Relaxed structures from a DFT study of the ligand transfer F* + SiHCl(CH3)2 → H* + SiFCl(CH3)2, which hands H to a top Al atom (originally bonded to 2 O and 2 F) on amorphous Al2O3 with 7.2 F per nm²

They can include metastable forms and reference structures, such as a clean host or a free molecule. Learned potentials proposed many of the starting structures, and made any amorphous part.

A slab (Al36C2ClF8H13O53Si), relaxed in r2SCAN+rVV10 with the first 52 atoms held:
114
Lattice="10.3634 0 0 -0.0736 10.699 0 0 0 27.5" pbc="T T F"
H 0.559 4.656 6
H 9.607 0.713 6.199
H 5.632 10.403 6.731
O 0.467 5.129 6.829
O 9.748 10.666 6.761
H 9.216 6.821 7.071
O 5.081 10.394 7.52
H 5.85 3.325 7.611
H 1.074 0.032 7.696
O 8.667 6.339 7.703
O 9.895 2.857 7.856
O 7.309 9.059 7.923
O 7.394 1.112 8.008
O 5.21 2.731 8.013
O 2.407 3.369 8.13
Al 9.449 4.684 8.081
Al 1.776 5.05 8.104
O 2.843 6.349 8.106
Al 8.641 10.293 8.097
O 1.708 0.529 8.281
Al 1.059 2.227 8.485
Al 5.694 1.061 8.626
O 7.882 4.029 8.639
O 9.609 8.793 8.656
Al 8.473 2.212 8.85
Al 5.698 9.097 8.78
Al 8.071 7.672 8.858
O 3.776 9.044 9.201
Al 3.864 3.176 9.336
O 0.419 4.942 9.326
O 9.387 0.712 9.424
Al 3.141 7.388 9.432
O 4.031 1.361 9.509
O 6.329 7.542 9.528
Al 2.936 10.63 9.5
O 5.972 10.427 9.972
Al 6.879 4.149 10.114
O 0.801 2.328 10.245
O 5.134 4.168 10.174
Al 10.305 8.272 10.16
O 1.593 7.613 10.329
O 9.011 7.104 10.36
O 7.605 2.534 10.503
O 2.728 4.054 10.619
Al 0.226 0.58 10.739
O 4.096 6.629 10.674
Al 0.954 4.024 10.781
O 1.936 10.629 10.955
O 7.274 5.504 11.122
Al 5.875 6.843 11.183
O 9.971 9.604 11.252
Al 4.009 4.947 11.604
Al 5.913 10.107 11.646
Al 8.881 5.89 11.706
O 10.038 4.488 11.91
Al 1.988 7.348 12.035
Al 8.089 1.85 12.077
O 9.803 1.295 12.231
O 6.319 8.45 12.211
O 2.381 5.76 12.429
O 6.968 0.557 12.552
O 5.287 5.87 12.571
O 4.441 10.574 12.568
O 0.331 7.514 12.72
Al 2.6 10.448 12.686
Al 10.041 9.194 12.945
O 2.809 8.567 13.04
O 2.36 1.541 13.198
O 8.034 3.175 13.22
O 3.719 3.946 13.161
O 8.72 5.888 13.532
Al 0.631 1.305 13.589
O 0.908 10.264 13.592
Al 9.596 4.136 13.774
Al 5.538 0.529 13.919
Al 7.024 8.566 13.917
O 8.738 8.665 13.897
O 5.486 2.275 14.048
Al 2.461 4.944 14.029
Al 3.662 2.446 14.071
Al 5.241 5.92 14.28
Al 10.193 6.75 14.299
O 0.707 5.171 14.377
O 10.312 2.546 14.574
Al 6.916 3.15 14.607
Al 2.892 7.911 14.704
O 3.547 6.263 14.792
O 6.51 7.119 14.766
O 6.471 10.062 14.837
F 3.983 0.761 14.935
O 6.232 4.701 15.046
F 2.74 3.452 15.247
F 1.202 7.689 15.159
Al 7.715 5.789 15.315
O 8.662 4.234 15.448
O 7.614 1.915 15.727
F 3.692 8.927 15.716
F 9.312 0.024 15.78
F 9.198 6.786 15.774
Al 7.644 0.168 16.02
Al 9.25 2.652 16.011
H 7.636 8.474 16.647
F 9.877 2.444 17.512
H 4.794 8.485 17.604
F 7.115 10.573 17.609
Cl 7.183 5.97 17.689
Si 7.186 8.157 18.012
C 5.43 8.446 18.489
H 9.453 8.029 18.932
H 5.336 9.395 19.015
H 5.082 7.639 19.135
C 8.492 8.396 19.293
H 8.587 9.457 19.526
H 8.241 7.857 20.208

A slab (Al36C2ClF8H13O53Si), relaxed in r2SCAN+rVV10 with the first 52 atoms held:
114
Lattice="10.3634 0 0 -0.0736 10.699 0 0 0 27.5" pbc="T T F"
H 0.559 4.656 6
H 9.607 0.713 6.199
H 5.632 10.403 6.731
O 0.467 5.129 6.829
O 9.748 10.666 6.761
H 9.216 6.821 7.071
O 5.081 10.394 7.52
H 5.85 3.325 7.611
H 1.074 0.032 7.696
O 8.667 6.339 7.703
O 9.895 2.857 7.856
O 7.309 9.059 7.923
O 7.394 1.112 8.008
O 5.21 2.731 8.013
O 2.407 3.369 8.13
Al 9.449 4.684 8.081
Al 1.776 5.05 8.104
O 2.843 6.349 8.106
Al 8.641 10.293 8.097
O 1.708 0.529 8.281
Al 1.059 2.227 8.485
Al 5.694 1.061 8.626
O 7.882 4.029 8.639
O 9.609 8.793 8.656
Al 8.473 2.212 8.85
Al 5.698 9.097 8.78
Al 8.071 7.672 8.858
O 3.776 9.044 9.201
Al 3.864 3.176 9.336
O 0.419 4.942 9.326
O 9.387 0.712 9.424
Al 3.141 7.388 9.432
O 4.031 1.361 9.509
O 6.329 7.542 9.528
Al 2.936 10.63 9.5
O 5.972 10.427 9.972
Al 6.879 4.149 10.114
O 0.801 2.328 10.245
O 5.134 4.168 10.174
Al 10.305 8.272 10.16
O 1.593 7.613 10.329
O 9.011 7.104 10.36
O 7.605 2.534 10.503
O 2.728 4.054 10.619
Al 0.226 0.58 10.739
O 4.096 6.629 10.674
Al 0.954 4.024 10.781
O 1.936 10.629 10.955
O 7.274 5.504 11.122
Al 5.875 6.843 11.183
O 9.971 9.604 11.252
Al 4.009 4.947 11.604
Al 5.909 10.122 11.648
Al 8.882 5.897 11.702
O 10.038 4.501 11.907
Al 1.993 7.343 12.036
Al 8.097 1.859 12.078
O 6.328 8.452 12.197
O 9.798 1.276 12.25
O 2.378 5.748 12.42
O 6.958 0.585 12.542
O 5.29 5.863 12.573
O 4.438 10.585 12.575
O 0.326 7.502 12.708
Al 2.592 10.452 12.69
Al 10.047 9.18 12.934
O 2.836 8.546 13.038
O 8.038 3.185 13.227
O 3.711 3.933 13.168
O 2.323 1.518 13.272
O 8.709 5.897 13.531
O 0.946 10.21 13.553
Al 0.561 1.237 13.682
Al 9.615 4.164 13.755
Al 5.537 0.531 13.931
Al 7.027 8.538 13.891
O 8.755 8.636 13.917
Al 2.447 4.946 14.023
O 5.488 2.277 14.1
Al 3.644 2.436 14.092
Al 5.228 5.909 14.282
Al 10.172 6.789 14.31
O 0.7 5.219 14.385
O 0.003 2.647 14.547
Al 6.935 3.146 14.628
Al 2.894 7.916 14.709
O 3.536 6.257 14.786
O 6.502 7.112 14.759
O 6.529 10.058 14.77
F 4.001 0.74 14.959
F 9.514 0.276 15.092
O 6.222 4.698 15.08
F 1.193 7.719 15.159
F 2.759 3.473 15.28
Al 7.707 5.801 15.283
O 8.647 4.257 15.454
Al 7.905 0.119 15.746
O 7.691 1.886 15.722
F 3.711 8.895 15.741
F 9.154 6.807 15.785
Al 9.299 2.708 15.98
H 3.889 5.219 17.08
F 7.924 10.078 17.209
H 5.78 2.899 17.381
F 9.943 2.414 17.461
Cl 7.261 6.127 17.751
C 4.091 5.577 18.089
H 4.028 6.666 18.094
C 6.041 3.186 18.4
H 7.078 2.904 18.589
Si 5.728 4.982 18.698
H 3.304 5.186 18.741
H 5.408 2.602 19.075
H 5.97 5.357 20.108
